Relaxed structures from a DFT study of the aqueous cleavage of the Zr-N bond of Zr(OH)3-NHZr(OH)3 (a cluster model of the oxidised surface of a nitride of Zr) by HF; 3 further explicit waters

They can include metastable forms and fragments. Learned potentials proposed many of the starting structures.

The reactants' complex (1 F, 14 H, 1 N, 9 O and 2 Zr atoms, singlet), relaxed in B3LYP-D4 in a continuum of water:
27
pbc="F F F"
O 0.273 -0.828 -2.477
Zr 1.004 0.849 -1.645
O 1.425 2.473 -2.723
O 2.838 0.141 -1.26
N 0.646 0.93 0.521
Zr 0.185 -1.107 1.607
O 1.808 -1.799 0.684
O 0.964 -0.468 3.337
O -0.693 -2.786 2.31
F -2.794 0.529 -0.159
O -1.691 0.168 2.09
O -1.097 1.735 -1.559
O -1.15 -1.49 -0.256
H -0.135 -0.916 -3.351
H 2.278 2.633 -3.152
H 3.603 0.557 -0.838
H 1.504 1.239 0.99
H 2.342 -1.305 0.032
H 0.537 0.005 4.064
H -1.368 -3.334 1.887
H -0.679 -1.435 -1.126
H -2.231 0.394 1.266
H -0.067 1.619 0.776
H -1.493 1.981 -2.409
H -1.823 1.277 -1.009
H -2.304 -0.245 2.719
H -1.881 -0.816 -0.321

The products' complex (1 F, 14 H, 1 N, 9 O and 2 Zr atoms, singlet), relaxed in B3LYP-D4 in a continuum of water:
27
pbc="F F F"
O -0.786 -1.414 -1.226
Zr 0.07 0.269 -2.03
O 1.745 0.104 -0.894
O -0.188 -0.243 -3.935
N 1.314 2.083 -2.997
Zr -0.501 -0.272 2.87
O 0.054 -2.077 3.648
O -2.212 -0.161 3.952
O 1.438 -0.58 1.621
F 0.626 0.844 4.106
O -0.883 1.16 1.531
O -1.174 1.607 -1.232
O -1.481 -1.605 1.273
H -0.775 -2.289 -1.64
H 2.611 0.495 -1.081
H 0.416 -0.184 -4.688
H 2.137 1.766 -3.518
H 0.335 -2.901 3.232
H -2.878 0.527 3.816
H 1.903 -1.422 1.734
H 1.562 -0.308 0.66
H -1.037 1.345 0.584
H 0.746 2.621 -3.659
H -1.992 1.966 -1.606
H -1.487 -2.552 1.478
H -1.216 -1.528 0.297
H 1.654 2.748 -2.297

An intermediate (1 F, 14 H, 1 N, 9 O and 2 Zr atoms, singlet), relaxed in B3LYP-D4 in a continuum of water:
27
pbc="F F F"
O 1.514 1.781 -0.803
Zr 0.3 0.497 -1.785
O 0.045 0.5 -3.775
O 1.633 -1.077 -1.794
N -0.954 -0.796 -0.472
Zr -0.941 -0.472 1.811
O 0.141 -2.115 2.099
O -1.621 1.543 1.034
O 1.141 0.518 1.551
F -0.922 0.51 3.566
O -2.759 -1.243 2.035
O -1.32 1.818 -1.497
O 2.601 -1.56 0.672
H 1.577 2.732 -0.975
H -0.51 1.154 -4.224
H 1.48 -1.948 -2.186
H -0.717 -1.784 -0.6
H 1.045 -2.233 1.754
H -1.392 2.349 1.523
H 1.815 -0.179 1.333
H 1.268 1.193 0.836
H -3.653 -0.898 2.162
H -1.934 -0.705 -0.76
H -1.549 1.752 0.032
H -2.176 1.68 -1.928
H 3.569 -1.6 0.667
H 2.32 -1.418 -0.276
